Relaxed surfaces of BaCdAg4 (P-6m2)

Miller indices refer to the conventional cell with roughly a = 5.9 Å, c = 4.6 Å. A slab's termination, or an adsorbate's site, needn't be the most stable one. Unless it was free, the lattice is the bulk crystal's, which may come from another functional.

A (10-10) slab (12 Ag, 3 Ba and 3 Cd atoms), relaxed in r2SCAN with the first 6 atoms held:
18
Lattice="4.5604 0 0 0 5.9642 0 0 0 29.5738" pbc="T T F"
Cd 0 0 13.065
Ag 2.28 1.507 13.935
Ag 2.28 4.457 13.935
Ag 0 2.982 14.787
Ba 0 0 16.509
Ag 2.28 2.982 16.49
Cd 0 2.982 8.006
Ag 2.28 1.531 8.908
Ag 2.28 4.433 8.908
Ag 0 0 9.509
Ag 2.28 0 11.326
Ba 0 2.982 11.326
Cd 0 2.982 18.27
Ag 2.28 1.508 19.124
Ag 2.28 4.456 19.124
Ag 0 0 19.87
Ag 2.28 0 21.545
Ba 0 2.982 21.776

A (10-10) slab (12 Ag, 3 Ba and 3 Cd atoms), relaxed in r2SCAN with the first 6 atoms held:
18
Lattice="4.5604 0 0 0 5.9642 0 0 0 29.5926" pbc="T T F"
Ag 2.28 0 13.065
Ba 0 2.982 13.084
Cd 0 0 14.806
Ag 2.28 1.507 15.676
Ag 2.28 4.457 15.676
Ag 0 2.982 16.527
Ba 0 0 7.822
Ag 2.28 2.982 8.043
Cd 0 2.982 9.675
Ag 2.28 1.451 10.512
Ag 2.28 4.514 10.512
Ag 0 0 11.334
Ag 2.28 2.982 18.245
Ba 0 0 18.253
Cd 0 2.982 20.339
Ag 2.28 1.418 20.687
Ag 2.28 4.546 20.687
Ag 0 0 21.434

A (11-21) slab (40 Ag, 10 Ba and 10 Cd atoms), relaxed in r2SCAN with the first 14 atoms held:
60
Lattice="7.508 0 0 -0.8021 14.9945 0 0 0 28.2793" pbc="T T F"
Ag 5.327 2.042 12.892
Ag 4.926 9.539 12.892
Ag 2.983 0.743 14.126
Cd 0.401 1.992 14.14
Ba 2.77 4.491 14.14
Ag 5.139 6.99 14.14
Ag 2.582 8.241 14.126
Cd 0 9.489 14.14
Ba 2.369 11.989 14.14
Ag 4.738 14.488 14.14
Ag 6.524 4.504 14.153
Ag 6.123 12.001 14.153
Ag 0.188 6.913 15.388
Ag -0.213 14.411 15.388
Ag 6.687 14.934 8.337
Ba 5.018 2.38 8.869
Cd 2.067 7.082 8.911
Ba 4.647 9.676 8.976
Cd 1.861 14.675 9.025
Ag 1.216 2.255 9.308
Ag -0.126 4.918 9.27
Ag 4.806 6.101 9.281
Ag 0.947 9.72 9.325
Ag -0.519 12.281 9.27
Ag 4.458 13.622 9.258
Ag 2.452 4.697 10.41
Ag 2.089 12.202 10.403
Ag 2.817 2.191 11.646
Cd 5.081 4.572 11.62
Ba -0.044 7.178 11.612
Cd 4.69 12.048 11.597
Ba -0.447 14.67 11.605
Ag 0.173 3.394 11.677
Ag 3.671 7.145 11.676
Ag 2.414 9.709 11.702
Ag -0.224 10.85 11.656
Ag 3.273 14.63 11.682
Ag 1.794 1.841 16.616
Ag 0.499 4.411 16.578
Ag 5.374 5.519 16.59
Ag 1.382 9.344 16.596
Ag 0.063 11.917 16.639
Ag 4.968 13.048 16.622
Ba 5.591 1.836 16.659
Cd 2.714 6.816 16.69
Ba 5.192 9.32 16.67
Cd 2.319 14.296 16.654
Ag 3.025 4.225 17.868
Ag 2.569 11.682 17.888
Ag 0.599 2.921 18.942
Ag 3.309 1.673 19.021
Ag 4.344 6.581 19.019
Ag 2.828 9.054 18.981
Ag 0.189 10.327 18.979
Ag 3.832 14.191 19.002
Cd 5.055 11.642 19.265
Ba 0.003 14.254 19.311
Cd 5.414 3.872 19.396
Ba 0.445 6.528 19.388
Ag 5.461 8.942 19.924

A (20-21) slab (40 Ag, 10 Ba and 10 Cd atoms), relaxed in r2SCAN with the first 18 atoms held:
60
Lattice="10.8978 0 0 -3.2642 11.4732 0 0 0 27.0363" pbc="T T F"
Cd 2.185 3.722 11.645
Cd 0.553 9.459 11.645
Ba 7.634 2.172 12.395
Ba 6.001 7.908 12.395
Ag 2.185 0.622 13.144
Ag 0.553 6.358 13.144
Ag 4.093 2.698 13.526
Ag 3.268 5.597 13.526
Ag 8.735 5.586 13.502
Ag 2.461 8.434 13.526
Ag 1.636 11.334 13.526
Ag 7.103 11.322 13.502
Cd 6.001 4.808 13.893
Cd 4.369 10.545 13.893
Ba 0.553 3.258 14.642
Ba -1.079 8.994 14.642
Ag 6.001 1.707 15.391
Ag 4.369 7.444 15.391
Ba 7.408 11.404 8.007
Ag 3.619 4.136 8.94
Ag 2.084 9.891 8.85
Ag 1.018 3.154 9.103
Ag -0.692 9.339 9.076
Ag 7.296 0.589 9.243
Ag 4.835 9.065 9.244
Cd 9.127 2.893 9.309
Ag 6.356 3.32 9.251
Ag 5.446 6.297 9.264
Cd 7.641 8.091 9.33
Ba 1.812 6.738 9.758
Ba 3.793 1.061 10.004
Ag 7.713 5.322 10.726
Ag 5.95 10.979 10.99
Ag 0.211 1.58 11.289
Ag -2.236 10.244 11.269
Ag 3.257 10.221 11.339
Ag -0.575 4.464 11.378
Ag 4.941 4.514 11.369
Ag -1.393 7.389 11.382
Ag 3.334 0.959 15.714
Ag 7.925 3.74 15.708
Ag 1.633 6.656 15.719
Ag 7.083 6.722 15.708
Ag 8.735 0.917 15.795
Ag 6.285 9.561 15.786
Cd 0.575 0.17 16.08
Cd -1.301 5.81 16.616
Ba 2.741 10.113 16.965
Ba 4.649 4.392 17.158
Ag 9.897 2.868 17.537
Ag 8.27 8.493 17.547
Ag 1.098 4.787 17.789
Ag 0.134 7.935 17.817
Ag 7.158 1.826 17.937
Ag 1.73 2.065 17.852
Ag 5.436 7.965 17.922
Ag -0.748 10.612 17.863
Cd 2.766 7.018 18.475
Cd 4.362 1.215 18.606
Ba 6.702 11.212 19.097

A (11-20) slab (40 Ag, 10 Ba and 10 Cd atoms), relaxed in r2SCAN:
60
Lattice="9.1208 0 0 0 10.3304 0 0 0 30.7431" pbc="T T F"
Ag 6.841 2.503 8.22
Ag 2.28 7.883 8.221
Ba 4.563 0.031 9.233
Ba 9.118 0.031 9.233
Cd 4.602 6.736 9.313
Cd 9.079 6.736 9.313
Ag 0.009 3.526 9.572
Ag 4.552 3.526 9.572
Ag 2.28 5.133 9.623
Ag 6.841 5.118 9.598
Ag 2.28 2.503 10.83
Ag 6.841 7.767 10.843
Ag 6.841 2.58 10.976
Ag 2.28 7.702 10.986
Ag 2.28 10.301 12.309
Ag 6.841 10.309 12.293
Cd 0.017 1.696 12.359
Cd 4.544 1.696 12.359
Ba 0.008 5.2 12.409
Ba 4.552 5.2 12.409
Ag 4.574 8.663 12.369
Ag 9.108 8.663 12.369
Ag 6.841 7.777 13.846
Ag 2.28 2.587 13.902
Ag 6.841 2.572 13.901
Ag 2.28 7.802 13.869
Ba 0 0.024 15.372
Ba 4.561 0.024 15.372
Ag 4.562 3.446 15.372
Ag 9.119 3.446 15.372
Ag 2.28 5.162 15.372
Ag 6.841 5.159 15.372
Cd 0 6.923 15.372
Cd 4.561 6.923 15.372
Ag 2.28 2.587 16.841
Ag 6.841 2.572 16.842
Ag 2.28 7.802 16.874
Ag 6.841 7.777 16.897
Ba 0.008 5.2 18.335
Ba 4.552 5.2 18.335
Cd 0.017 1.696 18.384
Cd 4.544 1.696 18.384
Ag 4.574 8.663 18.374
Ag 9.108 8.663 18.374
Ag 2.28 10.301 18.434
Ag 6.841 10.309 18.45
Ag 6.841 2.58 19.767
Ag 2.28 7.702 19.757
Ag 2.28 2.503 19.914
Ag 6.841 7.767 19.9
Ag 2.28 5.133 21.12
Ag 6.841 5.118 21.145
Ag 0.009 3.526 21.171
Ag 4.552 3.526 21.171
Cd 4.602 6.736 21.431
Cd 9.079 6.736 21.431
Ba 4.563 0.031 21.51
Ba 9.118 0.031 21.51
Ag 6.841 2.503 22.524
Ag 2.28 7.883 22.523

A (30-31) slab (28 Ag, 7 Ba and 7 Cd atoms), relaxed in r2SCAN with the first 13 atoms held:
42
Lattice="5.9642 0 0 2.9821 14.6237 0 0 0 27.0753" pbc="T T F"
Ag 5.964 4.582 11.909
Cd 5.964 1.834 12.732
Ba 2.982 6.709 12.732
Ag 5.964 11.583 12.732
Ag 4.489 14.017 12.741
Ag 7.439 14.017 12.741
Ag 5.964 8.848 13.52
Ag 2.982 1.226 14.343
Cd 5.964 6.1 14.343
Ba 2.982 10.975 14.343
Ag 1.507 3.66 14.352
Ag 4.457 3.66 14.352
Ag 5.964 13.115 15.131
Cd 2.981 3.527 8.004
Ag 1.568 1.037 8.172
Ag 4.398 1.039 8.172
Ag 2.988 13.284 8.18
Ag 2.992 10.606 8.874
Ba 5.97 12.464 9.24
Ag 5.966 3.079 9.379
Cd 2.989 7.863 9.483
Ag 1.548 5.412 9.645
Ag 4.415 5.408 9.646
Ag 5.962 0.335 10.403
Ag 5.964 7.329 11.015
Ba 2.981 2.375 11.093
Ag 4.471 9.706 11.202
Ag 7.461 9.705 11.2
Cd 2.996 12.196 11.179
Cd 5.97 10.362 15.93
Ba 5.961 0.615 16.028
Ag 2.979 5.481 15.955
Ag 4.489 7.907 15.992
Ag 7.434 7.907 15.99
Ag 2.98 2.725 16.7
Ag 2.974 9.871 17.441
Ag 4.429 12.266 17.445
Ag 7.5 12.272 17.45
Ba 5.958 4.889 17.662
Cd 2.983 0.045 17.775
Ag 2.972 7.184 18.267
Ba 5.957 9.29 19.117
